Relaxed point defects in Be2SnGeAs4 (I-4)

Each is one defect in a periodic cell, named by the atoms that it adds and removes. Nearby atoms may have rearranged, and its site needn't be the most stable one. Unless it was free, the lattice is the bulk crystal's, which may come from another functional.

Si in place of one As atom (As23Be12Ge6SiSn6, charge +1), loosely relaxed in r2SCAN:
48
Lattice="2.7544 -8.2633 -5.5395 2.7544 8.2633 -5.5395 8.2633 -2.7544 5.5395" pbc="T T T"
Be 5.522 -2.801 -8.287
Ge 8.219 -0.015 -8.229
As 4.535 1.445 -7.487
As 4.057 -3.909 -6.948
As 7.007 -1.703 -6.935
Sn 5.603 -0.032 -5.566
Be 8.285 -2.863 -5.531
Sn 5.311 -5.508 -5.337
As 12.599 -4.208 -4.177
As 7.068 -4.06 -4.066
As 9.423 -1.489 -4.139
As 3.911 -1.382 -4.123
As 7.102 1.477 -4.092
As 3.971 4.054 -4.085
Si 3.733 -7.181 -3.949
Ge 11.056 -2.812 -2.924
Be 8.258 -5.484 -2.758
Be 2.849 -5.117 -2.84
Ge 5.554 -2.643 -2.778
Be 8.279 -0.025 -2.817
Be 8.246 5.494 -2.772
Be 2.761 0.038 -2.747
Ge 5.479 2.71 -2.711
As 9.737 -4.262 -1.458
As 9.77 1.105 -1.516
As 9.677 -9.883 -1.416
As 6.816 -6.653 -1.415
As 4.273 -4.225 -1.423
As 1.311 -1.127 -1.42
As 6.823 -1.068 -1.421
As 6.837 4.291 -1.436
As 4.1 1.186 -1.316
Be 11.031 -5.421 -0.068
Sn 8.25 -8.258 -0.009
Be 5.525 -5.485 -0.005
Sn 2.756 -2.705 0.025
Sn 8.256 -2.7 -0.01
Be 5.463 0.006 0.029
Sn 8.24 2.629 -0.036
Be 10.944 5.439 -0.003
Be 10.846 0.201 0.187
As 9.83 -6.685 1.345
As 6.668 -4.174 1.427
As 4.323 -1.28 1.487
As 9.833 -1.281 1.481
As 6.631 1.281 1.472
Ge 8.271 -5.451 2.771
Ge 8.222 0.013 2.822

Si in place of one As atom (As63Be32Ge16SiSn16, charge -1), relaxed in r2SCAN:
128
Lattice="11.0178 11.0178 0 -11.0178 11.0178 0 0 11.0178 11.079" pbc="T T T"
Be 5.507 5.509 0.002
Sn 2.751 8.248 0.003
Sn -8.258 8.279 0.013
Sn -2.762 8.255 0.003
Be -5.526 11.025 0.002
Be -0.001 11.026 -0.001
Be 5.514 11.024 0.001
Sn -2.762 13.763 0.006
Sn 2.753 13.765 0
Sn 8.275 13.761 0.005
Be -0.002 16.543 0
Sn -2.756 19.272 0.019
Sn -8.336 13.699 0.084
As -1.151 4.202 1.436
As -1.161 9.715 1.43
As 4.35 9.713 1.429
As -6.674 15.213 1.404
As -1.161 15.228 1.428
As 4.349 15.228 1.429
As -4.363 17.82 1.45
As 1.157 17.835 1.448
As -1.151 20.74 1.419
As -4.361 6.813 1.455
As 1.16 6.798 1.455
As -6.675 9.728 1.454
Si -9.937 12.298 1.464
As -4.362 12.32 1.452
As 1.155 12.317 1.452
As 6.67 12.315 1.452
Ge -8.326 11.063 2.72
Ge -2.753 5.504 2.76
Be -5.51 8.282 2.767
Be 0.001 8.266 2.768
Be 5.511 8.27 2.775
Ge -2.764 11.014 2.771
Ge 2.754 11.012 2.776
Be -11.014 13.762 2.764
Be -5.521 13.79 2.771
Be -0.001 13.784 2.772
Be 5.515 13.783 2.768
Ge -8.255 16.501 2.769
Ge -2.759 16.527 2.775
Ge 2.75 16.528 2.773
Be 0.011 19.304 2.775
Ge -2.744 22.03 2.774
As -1.448 7.095 4.109
As -4.056 9.414 4.109
As 1.448 9.414 4.103
As -6.966 12.601 4.096
As -1.45 12.606 4.108
As 4.063 12.612 4.107
As -9.568 14.912 4.098
As -4.057 14.924 4.102
As 1.451 14.925 4.105
As 6.964 14.928 4.1
As -6.964 18.117 4.104
As -1.447 18.127 4.104
As 4.062 18.12 4.108
As -4.056 20.437 4.103
As 1.478 20.433 4.096
As -1.457 23.633 4.117
Be -2.751 8.267 5.54
Be 2.755 8.27 5.541
Be -8.256 13.777 5.533
Be -2.755 13.781 5.54
Be 2.757 13.781 5.544
Be 8.261 13.78 5.544
Sn -11.006 16.51 5.536
Sn -5.512 16.518 5.54
Sn -0.004 16.523 5.544
Sn 5.506 16.513 5.544
Be -2.752 19.294 5.542
Be 2.75 19.288 5.542
Sn 0.007 22.018 5.519
Sn 5.497 22.034 5.531
Sn 0 11.009 5.553
Sn -5.508 22.028 5.55
As -1.599 9.555 6.994
As -3.92 12.467 6.964
As 1.592 12.478 6.975
As -7.112 15.075 6.991
As -1.6 15.071 6.991
As 3.912 15.069 6.998
As -9.425 17.978 6.968
As -3.916 17.983 6.969
As 1.598 17.977 6.972
As 7.102 17.977 6.97
As -7.114 20.584 6.994
As -1.592 20.587 6.988
As 3.911 20.581 6.989
As -3.912 23.493 6.969
As 1.594 23.482 6.96
As -1.596 26.093 6.988
Be -2.759 11.029 8.302
Be 2.761 11.038 8.322
Ge -5.51 13.773 8.31
Ge -0.002 13.777 8.328
Be -8.261 16.541 8.311
Be -2.753 16.538 8.31
Be 2.748 16.529 8.316
Be 8.268 16.536 8.312
Ge -11.006 19.282 8.32
Ge -5.513 19.283 8.316
Ge -0.006 19.272 8.313
Ge 5.503 19.276 8.314
Be -2.753 22.046 8.309
Be 2.757 22.046 8.308
Ge -5.518 24.772 8.325
Ge 0.002 24.784 8.305
As -1.312 12.162 9.63
As -6.819 17.688 9.647
As -1.302 17.675 9.649
As 4.206 17.674 9.643
As -4.207 20.883 9.649
As 1.304 20.872 9.644
As 6.818 20.867 9.647
As -1.303 23.192 9.642
As 4.21 23.188 9.642
As -4.205 26.38 9.642
As 1.301 26.386 9.646
As -1.306 28.705 9.642
As 1.33 15.349 9.66
As -4.201 15.364 9.65
As -9.716 20.887 9.655
As -6.83 23.211 9.664
Be 0.001 11.044 11.078
Be -5.51 16.54 11.077
Be 0.01 16.522 11.074

Si in place of one As atom (As63Be32Ge16SiSn16, atomic moments summing to 0.6 μB), relaxed in r2SCAN:
128
Lattice="11.0178 11.0178 0 -11.0178 11.0178 0 0 11.0178 11.079" pbc="T T T"
Sn -8.258 8.27 0.014
Sn 2.751 8.253 0
Be 5.507 11.028 0.002
Sn -2.757 13.761 0
Sn 8.259 13.777 0.009
Be -0.001 16.533 -0.001
Sn -2.752 19.279 0.012
Sn -8.327 13.702 0.058
As -1.164 4.22 1.435
As -4.362 6.819 1.446
As -6.661 9.719 1.442
As -1.159 9.717 1.424
As 4.347 9.718 1.427
As -4.355 12.319 1.447
As 1.156 12.321 1.449
As -6.669 15.216 1.4
As -1.161 15.225 1.427
As 4.346 15.231 1.424
As 1.155 17.832 1.447
As -1.144 20.754 1.433
As 1.16 6.806 1.451
Si -9.923 12.324 1.486
As 6.663 12.321 1.454
As -4.356 17.828 1.453
Ge -8.319 11.028 2.71
Ge -2.765 5.515 2.766
Be -5.507 8.276 2.767
Be 0.001 8.27 2.765
Be 5.503 8.27 2.769
Ge -2.758 11.014 2.767
Ge 2.754 11.017 2.774
Be -5.528 13.777 2.759
Be 0 13.782 2.77
Be 5.509 13.788 2.768
Be 10.974 13.771 2.764
Ge -8.257 16.501 2.758
Ge -2.758 16.521 2.775
Ge 2.752 16.527 2.773
Be 0.011 19.297 2.775
Ge -2.755 22.035 2.78
As -1.446 7.103 4.106
As -4.052 9.419 4.108
As 1.45 9.419 4.099
As -6.971 12.594 4.089
As -1.451 12.611 4.105
As 4.062 12.616 4.106
As -9.572 14.908 4.086
As -4.066 14.921 4.094
As 1.451 14.929 4.102
As 6.961 14.931 4.103
As -6.967 18.115 4.102
As -1.451 18.127 4.101
As 4.061 18.125 4.108
As -4.063 20.435 4.102
As 1.473 20.432 4.104
As -1.464 23.635 4.126
Be -2.749 8.268 5.54
Be 2.753 8.27 5.536
Sn 0.003 11.015 5.542
Be -8.262 13.765 5.523
Be -2.757 13.78 5.535
Be 2.758 13.785 5.539
Be 8.253 13.781 5.548
Sn -11.012 16.513 5.533
Sn -5.512 16.518 5.536
Sn -0.002 16.525 5.539
Sn 5.506 16.519 5.542
Be -2.754 19.292 5.538
Be 2.753 19.283 5.545
Sn -5.51 22.032 5.546
Sn 0.001 22.016 5.528
Sn 5.502 22.032 5.534
As -1.595 9.572 6.991
As -3.916 12.477 6.964
As 1.596 12.481 6.968
As -7.114 15.073 6.979
As -1.602 15.078 6.984
As 3.913 15.075 6.995
As -9.42 17.981 6.965
As -3.916 17.985 6.963
As 1.598 17.978 6.97
As 7.106 17.983 6.968
As -7.113 20.586 6.989
As -1.597 20.584 6.989
As 3.914 20.584 6.991
As -3.913 23.493 6.969
As 1.594 23.484 6.959
As -1.594 26.096 6.99
Be -2.761 11.027 8.304
Be 2.759 11.038 8.313
Ge 0.005 13.788 8.312
Be -8.264 16.536 8.304
Be -2.756 16.539 8.305
Be 2.75 16.531 8.311
Be 8.265 16.538 8.307
Ge -11.013 19.282 8.309
Ge -5.512 19.282 8.309
Ge -0.003 19.274 8.311
Ge 5.51 19.277 8.314
Be -2.756 22.043 8.307
Be 2.753 22.045 8.306
Ge -5.512 24.779 8.317
Ge 0.001 24.782 8.307
Ge 5.503 24.788 8.307
As -1.307 12.195 9.636
As -4.208 15.372 9.642
As -6.82 17.688 9.639
As -1.304 17.677 9.644
As 4.207 17.682 9.639
As -4.207 20.879 9.646
As 1.304 20.875 9.643
As -1.303 23.189 9.639
As 4.205 23.19 9.64
As -4.2 26.385 9.642
As 1.303 26.385 9.642
As -1.3 28.71 9.645
As 1.329 15.36 9.656
As -9.709 20.889 9.654
As 6.817 20.881 9.652
As -6.82 23.208 9.652
Be -0.025 11.023 11.057
Be -5.515 16.54 11.073
Be 0.009 16.527 11.073
Be 5.509 16.53 11.072
Sn -2.76 19.274 11.077
Be -5.519 22.042 11.075
Be 0.001 22.043 11.077
Sn 2.751 24.784 11.078

Mg in place of one Ge atom (As64Be32Ge15MgSn16, charge -2), relaxed in r2SCAN:
128
Lattice="11.0178 11.0178 0 -11.0178 11.0178 0 0 11.0178 11.079" pbc="T T T"
Be 0.004 0.01 0.004
Be -5.509 5.521 0.008
Be -0.001 5.523 0.004
Sn -2.753 8.276 0.001
Be -5.5 11.034 0.005
Be -0.056 11.002 0.016
Be 5.504 11.035 0.001
Sn -8.26 13.762 0.005
Sn 8.259 13.768 0.007
Be 0.062 16.569 0.017
Sn 2.756 19.26 0.004
As -1.159 4.209 1.431
As -4.351 6.822 1.444
As -6.669 9.718 1.42
As 4.346 9.712 1.424
As -4.346 12.334 1.449
As 1.155 12.327 1.423
As -6.666 15.226 1.428
As -1.15 15.219 1.394
As 4.346 15.217 1.428
As -4.347 17.829 1.448
As -1.164 20.736 1.429
As 1.161 6.808 1.457
As -1.15 9.689 1.462
As -9.865 12.323 1.457
As 6.665 12.318 1.457
As 1.151 17.862 1.491
Ge -2.759 5.518 2.772
Be -5.506 8.282 2.772
Be -0.004 8.259 2.787
Be 5.51 8.272 2.771
Ge -2.761 11.013 2.767
Ge 2.742 11.024 2.755
Be -5.488 13.777 2.757
Be 0.005 13.786 2.752
Be 5.491 13.792 2.755
Ge -8.277 16.504 2.788
Ge -2.739 16.51 2.752
Ge 2.761 16.531 2.772
Be 0.01 19.314 2.786
Ge -2.745 22.043 2.787
Ge 2.758 22.032 2.774
Be 0 24.805 2.79
As -1.439 7.101 4.106
As -4.059 9.424 4.109
As 1.457 9.416 4.099
As -6.931 12.625 4.07
As -1.449 12.614 4.099
As 4.056 12.607 4.101
As -9.574 14.922 4.135
As -4.052 14.933 4.098
As 1.455 14.927 4.097
As 6.931 14.925 4.061
As -6.959 18.111 4.108
As -1.452 18.121 4.1
As 4.063 18.125 4.114
As -4.058 20.437 4.104
As 1.441 20.445 4.102
As -1.448 23.635 4.134
Be -2.751 8.273 5.535
Be 2.748 8.264 5.543
Sn -0.004 11.007 5.535
Be -2.755 13.781 5.537
Be 2.759 13.786 5.537
Be 8.231 13.842 5.521
Sn 0.003 16.524 5.537
Sn 5.524 16.524 5.541
Be -2.747 19.295 5.541
Be 2.752 19.301 5.535
Sn 5.489 22.033 5.54
Be 2.778 24.742 5.529
Sn -5.514 16.508 5.557
Sn -5.509 22.033 5.553
Sn 0.062 22.068 5.581
Sn -0.072 27.497 5.585
As -1.597 9.565 6.994
As -3.92 12.472 6.965
As 1.596 12.469 6.964
As -7.125 15.067 6.996
As -1.6 15.079 6.99
As 3.918 15.076 6.989
As -9.436 17.963 6.953
As -3.916 17.987 6.966
As 1.596 17.984 6.967
As 7.103 17.994 6.976
As -7.11 20.574 6.991
As -1.588 20.596 6.975
As 3.905 20.58 7
As -3.9 23.494 6.961
As 1.681 23.461 6.951
As -1.703 26.117 6.97
Be -2.758 11.031 8.309
Be 2.758 11.025 8.312
Ge -0.001 13.771 8.309
Be -2.754 16.547 8.314
Be 2.764 16.543 8.308
Be 8.25 16.544 8.278
Be -8.259 16.558 8.345
Ge -5.51 19.281 8.329
Ge -0.003 19.292 8.308
Ge 5.505 19.282 8.292
Be -2.75 22.034 8.34
Be 2.771 22.054 8.281
Ge -5.494 24.789 8.31
Mg -0.001 24.798 8.312
Ge 5.495 24.784 8.314
Ge 0.003 30.283 8.31
As -1.302 12.173 9.643
As -4.207 15.367 9.645
As 1.307 15.369 9.645
As -6.796 17.684 9.634
As -1.3 17.689 9.642
As 4.218 17.681 9.641
As -9.712 20.869 9.647
As -4.21 20.881 9.634
As 1.299 20.889 9.646
As 6.805 20.877 9.644
As -6.806 23.191 9.637
As -1.293 28.685 9.641
As -1.322 23.094 9.656
As 4.195 23.203 9.658
As -4.189 26.37 9.656
As 1.336 26.481 9.667
Sn -2.711 24.715 11.036
Sn 2.717 24.851 11.042
Sn 2.746 19.274 11.068
Be -5.499 27.546 11.076
Sn -2.748 30.289 11.066

Mg in place of one Ge atom (As64Be32Ge15MgSn16), relaxed in r2SCAN:
128
Lattice="11.0178 11.0178 0 -11.0178 11.0178 0 0 11.0178 11.079" pbc="T T T"
Be -0.004 5.511 0.013
Sn -2.76 8.263 0.007
Sn 2.735 8.255 -0.001
Sn 8.251 8.259 0.005
Be -5.508 11.021 0.017
Be -0.064 10.986 0.02
Be 5.493 11.024 0.01
Sn -8.269 13.758 0.014
Sn 8.254 13.762 0.011
Be -5.51 16.524 0.011
Be 5.502 16.515 0.014
Be 0.03 16.557 0.035
Sn 2.746 19.262 0.015
Be -0.002 22.035 0.013
As -1.161 4.202 1.437
As -6.671 9.713 1.433
As 4.337 9.715 1.431
As 1.137 12.326 1.435
As -6.673 15.224 1.434
As -1.166 15.22 1.413
As 4.343 15.215 1.44
As -1.169 20.736 1.438
As -4.357 6.812 1.454
As 1.154 6.808 1.463
As -1.161 9.689 1.465
As -9.867 12.318 1.464
As -4.356 12.332 1.461
As 6.661 12.317 1.464
As -4.359 17.831 1.459
As 1.145 17.864 1.499
Be -0.01 8.252 2.79
Be 5.497 8.264 2.779
Ge -2.769 11.004 2.777
Ge 2.734 11.015 2.764
Be -5.501 13.767 2.762
Be -0.014 13.777 2.764
Be 5.482 13.754 2.77
Ge -8.276 16.504 2.79
Ge -2.753 16.508 2.767
Ge 2.748 16.515 2.784
Ge 8.262 16.521 2.78
Be -0.01 19.301 2.794
Be 5.498 19.277 2.778
Ge -2.751 22.03 2.795
Ge 2.753 22.022 2.784
Be -0.004 24.79 2.792
As -1.455 7.114 4.107
As -4.075 9.419 4.117
As 1.445 9.419 4.107
As -6.939 12.623 4.075
As -1.463 12.611 4.109
As 4.042 12.605 4.115
As -9.576 14.923 4.134
As -4.064 14.93 4.107
As 1.44 14.921 4.111
As 6.934 14.932 4.091
As -6.968 18.116 4.115
As -1.463 18.12 4.113
As 4.049 18.119 4.121
As -4.067 20.438 4.114
As 1.435 20.437 4.112
As -1.448 23.629 4.136
Be 2.747 8.263 5.548
Sn -0.013 11.008 5.544
Be -2.764 13.772 5.547
Be 8.25 13.782 5.55
Sn -0.011 16.518 5.549
Be 2.744 19.281 5.549
Be 8.26 19.279 5.549
Sn 5.479 22.031 5.549
Be 2.78 24.734 5.532
Be 2.747 13.773 5.551
Sn -5.519 16.511 5.558
Sn 5.503 16.516 5.559
Be -2.755 19.285 5.551
Sn -5.518 22.026 5.559
Sn 0.055 22.054 5.59
Sn -0.057 27.512 5.569
As 1.675 23.472 6.95
As -1.606 9.567 6.999
As -3.928 12.469 6.971
As 1.587 12.465 6.975
As -7.123 15.071 6.999
As -1.608 15.073 7
As 3.906 15.067 7.003
As -9.437 17.975 6.96
As -3.919 17.984 6.976
As 1.589 17.975 6.976
As 7.088 17.995 6.978
As -7.114 20.577 7.003
As -1.592 20.596 6.99
As 3.898 20.576 7.004
As -3.911 23.482 6.981
As -1.708 26.163 6.957
Ge -0.009 13.762 8.321
Be -2.764 16.534 8.319
Be 2.751 16.528 8.319
Be 8.231 16.537 8.303
Ge -5.515 19.271 8.333
Ge -0.008 19.276 8.317
Ge 5.497 19.276 8.309
Be -8.271 22.035 8.321
Be 2.75 22.03 8.285
Be 8.247 22.04 8.316
Ge -5.502 24.78 8.325
Mg 0.008 24.797 8.326
Ge 5.493 24.78 8.319
Be 2.749 27.562 8.335
Ge -0.007 30.282 8.316
Be -2.767 22.01 8.35
As -6.817 23.187 9.65
As -1.312 12.166 9.651
As -4.213 15.364 9.653
As 1.298 15.364 9.655
As -6.809 17.684 9.651
As -1.308 17.681 9.651
As 4.202 17.682 9.651
As -9.721 20.869 9.656
As -4.22 20.874 9.651
As 1.285 20.888 9.651
As 6.793 20.881 9.653
As -1.338 23.118 9.66
As 4.181 23.203 9.656
As -4.204 26.374 9.668
As 1.347 26.514 9.706
As -1.314 28.699 9.653
Sn -2.732 24.718 11.054
Sn 2.706 24.82 11.053

Mg in place of one Ge atom (As64Be32Ge15MgSn16, charge -1, atomic moments summing to 0.6 μB), relaxed in r2SCAN:
128
Lattice="11.0178 11.0178 0 -11.0178 11.0178 0 0 11.0178 11.079" pbc="T T T"
Be -0.004 5.516 0.006
Sn -2.759 8.267 0.001
Be -5.506 11.026 0.009
Be -0.061 10.992 0.015
Be 5.497 11.028 0.004
Be 11.017 11.021 0.006
Sn -8.266 13.759 0.007
Sn 8.255 13.763 0.007
Be -5.507 16.525 0.002
Be 5.504 16.524 0.008
Be 0.039 16.561 0.025
Sn 2.749 19.259 0.009
As -1.161 4.203 1.432
As -4.356 6.814 1.447
As -6.672 9.714 1.425
As 4.339 9.712 1.426
As 1.142 12.323 1.428
As -6.671 15.223 1.429
As -1.161 15.217 1.403
As 4.344 15.214 1.431
As -1.168 20.734 1.431
As 1.155 6.806 1.458
As -1.158 9.687 1.461
As -9.867 12.318 1.458
As -4.353 12.33 1.453
As 6.662 12.315 1.459
As -4.356 17.828 1.452
As 1.145 17.86 1.492
Be -0.008 8.256 2.786
Be 5.502 8.267 2.773
Ge -2.767 11.007 2.771
Ge 2.736 11.017 2.758
Be -5.496 13.771 2.758
Be -0.007 13.781 2.757
Be 5.486 13.768 2.762
Ge -8.278 16.503 2.785
Ge -2.749 16.508 2.758
Ge 2.751 16.52 2.775
Ge 8.259 16.527 2.773
Be -0.003 19.306 2.788
Be 5.503 19.286 2.773
Ge -2.75 22.034 2.79
Ge 2.753 22.025 2.777
Be -0.003 24.796 2.789
As -1.449 7.107 4.104
As -4.069 9.419 4.112
As 1.45 9.416 4.102
As -6.937 12.621 4.07
As -1.458 12.61 4.103
As 4.047 12.604 4.107
As -9.575 14.92 4.132
As -4.06 14.928 4.1
As 1.446 14.922 4.103
As 6.934 14.929 4.077
As -6.966 18.111 4.109
As -1.46 18.118 4.105
As 4.053 18.119 4.115
As -4.064 20.435 4.107
As 1.437 20.438 4.105
As -1.448 23.629 4.132
Be -2.756 8.266 5.541
Be 2.747 8.264 5.542
Sn -0.01 11.006 5.538
Be -2.762 13.775 5.54
Be 2.751 13.778 5.543
Be 8.242 13.803 5.535
Sn -0.007 16.519 5.541
Sn 5.51 16.518 5.549
Be -2.753 19.289 5.544
Be 2.746 19.289 5.54
Sn 5.482 22.03 5.542
Be 2.778 24.737 5.528
Sn -5.518 16.508 5.555
Sn -5.515 22.027 5.554
Sn 0.057 22.058 5.583
Sn -0.062 27.506 5.571
As 1.676 23.464 6.947
As -1.603 9.564 6.995
As -3.926 12.468 6.966
As 1.589 12.465 6.968
As -7.125 15.067 6.995
As -1.606 15.073 6.993
As 3.909 15.069 6.995
As -9.437 17.969 6.955
As -3.919 17.983 6.969
As 1.59 17.977 6.97
As 7.093 17.993 6.974
As -7.114 20.574 6.995
As -1.592 20.594 6.981
As 3.9 20.575 7
As -3.908 23.484 6.97
As -1.707 26.146 6.96
Be 2.751 11.021 8.315
Ge -0.007 13.765 8.314
Be -2.76 16.539 8.314
Be 2.755 16.535 8.312
Be 8.237 16.542 8.292
Ge -5.514 19.275 8.328
Ge -0.008 19.282 8.31
Ge 5.499 19.277 8.3
Be -2.761 22.02 8.343
Be 2.758 22.039 8.28
Be 8.252 22.043 8.311
Ge -5.501 24.783 8.316
Mg 0.004 24.793 8.317
Ge 5.493 24.781 8.314
Be 2.753 27.566 8.335
Ge -0.003 30.282 8.312
As -1.309 12.167 9.645
As -4.211 15.363 9.647
As 1.3 15.364 9.648
As -6.805 17.682 9.64
As -1.306 17.682 9.645
As 4.208 17.679 9.644
As -9.718 20.867 9.65
As -4.217 20.875 9.641
As 1.29 20.886 9.646
As 6.797 20.877 9.648
As -6.813 23.187 9.642
As -1.307 28.692 9.646
As -1.332 23.105 9.655
As 4.187 23.2 9.654
As -4.198 26.37 9.661
As 1.341 26.499 9.687
Sn -2.724 24.715 11.045
Sn 2.709 24.828 11.046
Sn 2.738 19.272 11.072
Sn 8.258 19.273 11.075

V in place of one Sn atom (As24Be12Ge6Sn5V, charge +1), loosely relaxed in r2SCAN:
48
Lattice="2.7544 -8.2633 -5.5395 2.7544 8.2633 -5.5395 8.2633 -2.7544 5.5395" pbc="T T T"
Be 5.495 -2.753 -8.284
As 4.052 -3.922 -6.973
As 6.892 -1.494 -6.872
As 4.158 1.491 -6.871
Sn 5.503 -5.498 -5.524
Be 8.273 -2.77 -5.517
V 5.524 0.002 -5.548
Be 2.752 2.758 -5.518
As 4.059 -1.345 -4.217
As 6.964 1.372 -4.201
As 3.91 -6.969 -4.107
As 7.123 -4.063 -4.097
As 12.631 -4.07 -4.111
As 9.469 -1.474 -4.093
As 3.897 4.073 -4.093
Ge 5.501 -8.234 -2.755
Be 2.786 -5.508 -2.776
Be 8.274 -5.521 -2.775
Ge 5.559 -2.732 -2.782
Be 2.754 0.031 -2.792
Be 8.273 -0.047 -2.787
Ge 5.452 2.739 -2.765
Be 8.249 5.496 -2.782
Ge 11.045 -2.79 -2.748
As 4.212 -4.317 -1.462
As 1.333 -1.168 -1.47
As 9.714 1.139 -1.466
As 6.801 4.33 -1.461
As 9.703 -9.875 -1.441
As 6.839 -6.669 -1.428
As 9.699 -4.355 -1.429
As 6.819 -1.148 -1.422
As 4.172 1.15 -1.421
Sn 8.291 -8.262 0.003
Be 5.513 -5.528 -0.04
Be 11.014 -5.501 -0.027
Sn 2.754 -2.752 0.001
Sn 8.247 -2.768 0.011
Be 0.015 -0.009 -0.028
Be 5.491 -0.003 0
Sn 8.265 2.737 0.002
As 6.641 -4.237 1.442
As 9.839 -1.293 1.434
As 6.663 1.292 1.435
As 9.882 -6.799 1.456
As 4.325 -1.304 1.459
Ge 8.265 -5.511 2.76
Ge 8.244 -0.006 2.776

V in place of one Sn atom (As24Be12Ge6Sn5V, charge -1, atomic moments summing to 1.8 μB), loosely relaxed in r2SCAN:
48
Lattice="2.7544 -8.2633 -5.5395 2.7544 8.2633 -5.5395 8.2633 -2.7544 5.5395" pbc="T T T"
Be 5.531 -2.746 -8.296
Ge 8.251 -0.021 -8.28
Be 5.498 2.736 -8.303
As 4.064 -3.912 -6.97
As 6.906 -1.534 -6.908
As 4.121 1.542 -6.907
V 5.518 0.005 -5.555
Sn 5.511 -5.509 -5.533
Be 8.244 -2.759 -5.549
Be 2.761 -2.739 -5.542
Sn 11.013 0.001 -5.524
Be 2.773 2.747 -5.546
Be 8.258 2.726 -5.544
Sn 5.513 5.492 -5.539
As 3.994 -1.391 -4.177
As 7.034 1.396 -4.161
As 3.922 -6.973 -4.096
As 7.1 -4.051 -4.092
As 12.61 -4.056 -4.089
As 9.426 -1.473 -4.101
As 3.908 4.051 -4.091
Be 8.266 -5.516 -2.783
Ge 5.489 -2.729 -2.787
Be 2.775 -0.02 -2.803
Be 8.254 0.001 -2.8
Ge 5.522 2.733 -2.791
Ge 11.023 2.747 -2.766
Be 8.256 5.501 -2.782
Ge 11.035 -2.732 -2.737
As 9.702 -9.862 -1.43
As 6.827 -6.67 -1.437
As 4.21 -4.353 -1.443
As 9.708 -4.356 -1.439
As 1.323 -1.164 -1.442
As 6.825 -1.164 -1.44
As 9.713 1.145 -1.44
As 4.192 1.158 -1.442
As 6.802 4.347 -1.442
Sn 8.264 -2.761 0.003
Be 0.007 -0.009 -0.011
Be 5.508 -0.007 -0.021
Sn 8.268 2.758 -0.009
As 9.87 -6.807 1.44
As 6.667 -4.223 1.439
As 4.341 -1.299 1.436
As 9.856 -1.297 1.442
As 6.673 1.293 1.43
Ge 8.264 0 2.777

V in place of one Sn atom (As24Be12Ge6Sn5V, atomic moments summing to 1 μB), loosely relaxed in r2SCAN:
48
Lattice="2.7544 -8.2633 -5.5395 2.7544 8.2633 -5.5395 8.2633 -2.7544 5.5395" pbc="T T T"
Be 5.503 -2.752 -8.301
Ge 8.253 0.001 -8.292
As 4.058 -3.918 -6.969
As 6.881 -1.502 -6.908
As 4.145 1.492 -6.91
Be 2.765 -2.731 -5.551
Be 8.243 2.707 -5.561
Sn 5.508 -5.505 -5.526
Be 8.238 -2.757 -5.53
V 5.509 -0.006 -5.55
Be 2.767 2.731 -5.527
Sn 5.502 5.494 -5.533
As 4.038 -1.364 -4.159
As 6.976 1.352 -4.153
As 3.914 -6.973 -4.104
As 7.112 -4.062 -4.087
As 12.609 -4.067 -4.105
As 9.444 -1.474 -4.1
As 3.894 4.054 -4.092
Be 2.763 -5.518 -2.773
Be 8.271 -5.525 -2.775
Ge 5.522 -2.742 -2.772
Be 2.76 -0.003 -2.785
Be 8.258 -0.039 -2.786
Ge 5.48 2.734 -2.774
Ge 11.016 2.738 -2.763
Be 8.245 5.49 -2.778
Ge 11.028 -2.769 -2.749
As 9.698 -9.873 -1.435
As 6.828 -6.674 -1.43
As 9.7 -4.36 -1.43
As 4.204 -4.347 -1.442
As 1.32 -1.173 -1.449
As 6.823 -1.172 -1.419
As 4.18 1.149 -1.425
As 9.711 1.125 -1.446
As 6.786 4.341 -1.445
Sn 8.278 -8.263 0.011
Sn 8.245 -2.78 0.021
Be 5.499 -0.014 -0.006
Sn 8.26 2.742 -0.005
As 9.88 -6.796 1.448
As 6.638 -4.253 1.45
As 4.331 -1.308 1.448
As 9.843 -1.309 1.445
As 6.666 1.286 1.437
Ge 8.253 -0.009 2.78
Be 8.269 -2.767 5.521

Fe in place of one Sn atom (As24Be12FeGe6Sn5, charge -2, atomic moments summing to 3.5 μB), relaxed in r2SCAN:
48
Lattice="2.7544 -8.2633 -5.5395 2.7544 8.2633 -5.5395 8.2633 -2.7544 5.5395" pbc="T T T"
Be 5.551 -2.735 -8.285
Ge 8.231 -0.05 -8.265
Be 5.482 2.726 -8.287
As 4.07 -3.907 -6.966
As 6.855 -1.5 -6.872
As 4.165 1.504 -6.875
Be 8.22 -2.739 -5.573
Be 2.797 2.734 -5.569
Sn 5.517 -5.513 -5.53
Be 2.774 -2.719 -5.527
Fe 5.511 0.003 -5.538
Sn 11.008 0.004 -5.518
Be 8.24 2.698 -5.533
Sn 5.512 5.486 -5.53
As 4.014 -1.357 -4.196
As 7.007 1.351 -4.188
As 3.922 -6.972 -4.092
As 7.101 -4.048 -4.093
As 12.614 -4.05 -4.08
As 9.413 -1.472 -4.104
As 3.91 4.046 -4.088
Be 8.268 -5.515 -2.78
Ge 5.46 -2.727 -2.807
Be 2.785 -0.036 -2.811
Be 8.246 0.017 -2.815
Ge 5.55 2.724 -2.814
Ge 11.022 2.749 -2.766
Be 8.257 5.5 -2.782
Ge 11.048 -2.7 -2.726
As 6.823 -1.17 -1.453
As 9.705 -9.857 -1.431
As 6.819 -6.677 -1.444
As 4.208 -4.363 -1.434
As 9.717 -4.35 -1.442
As 1.325 -1.165 -1.437
As 9.713 1.147 -1.436
As 4.2 1.162 -1.448
As 6.796 4.361 -1.439
Sn 8.258 -2.764 0
Be 0.008 -0.009 -0.006
Be 5.512 -0.011 -0.032
Sn 8.272 2.777 -0.005
As 9.875 -6.801 1.441
As 6.657 -4.232 1.435
As 4.347 -1.297 1.432
As 9.863 -1.301 1.432
As 6.677 1.294 1.424
Ge 8.274 0.002 2.774
